Relaxed crystal structures

KTiIO6 (P312), relaxed in r2SCAN:
{"group": "P312", "cell": {"a": 5.162, "c": 5.921}, "sites": [["K", "1a", 0, 0, 0], ["Ti", "1d", "1/3", "2/3", 0.5], ["I", "1f", "2/3", "1/3", 0.5], ["O", "6l", 0.3928, 0.0132, 0.6802]]}

KPbIO6 (P312), relaxed in r2SCAN:
{"group": "P312", "cell": {"a": 5.458, "c": 5.851}, "sites": [["K", "1a", 0, 0, 0], ["Pb", "1d", "1/3", "2/3", 0.5], ["I", "1f", "2/3", "1/3", 0.5], ["O", "6l", 0.3981, 0.0402, 0.6883]]}

CsK(ClO4)2 (P21/m), relaxed in r2SCAN:
{"group": "P2_1/m", "cell": {"a": 9.347, "b": 5.72, "c": 7.781, "beta": 90.47}, "sites": [["Cs", "2e", 0.1788, 0.25, 0.1595], ["K", "2e", 0.679, 0.25, 0.3577], ["Cl", "2e", 0.0874, 0.25, 0.6792], ["Cl", "2e", 0.5537, 0.25, 0.7972], ["O", "2e", 0.9491, 0.25, 0.5954], ["O", "2e", 0.2013, 0.25, 0.5542], ["O", "4f", 0.1014, 0.0429, 0.7866], ["O", "2e", 0.4183, 0.25, 0.8836], ["O", "2e", 0.6704, 0.25, 0.9206], ["O", "4f", 0.5645, 0.0438, 0.688]]}

KGa(SO4)2 (C2/m), relaxed in r2SCAN:
{"group": "C2/m", "cell": {"a": 8.006, "b": 5.112, "c": 7.849, "beta": 95.6}, "sites": [["K", "2a", 0, 0, 0], ["Ga", "2c", 0, 0, 0.5], ["S", "4i", 0.3734, 0, 0.6977], ["O", "4i", 0.2413, 0, 0.5531], ["O", "4i", 0.3129, 0, 0.8649], ["O", "8j", 0.019, 0.2643, 0.3194]]}
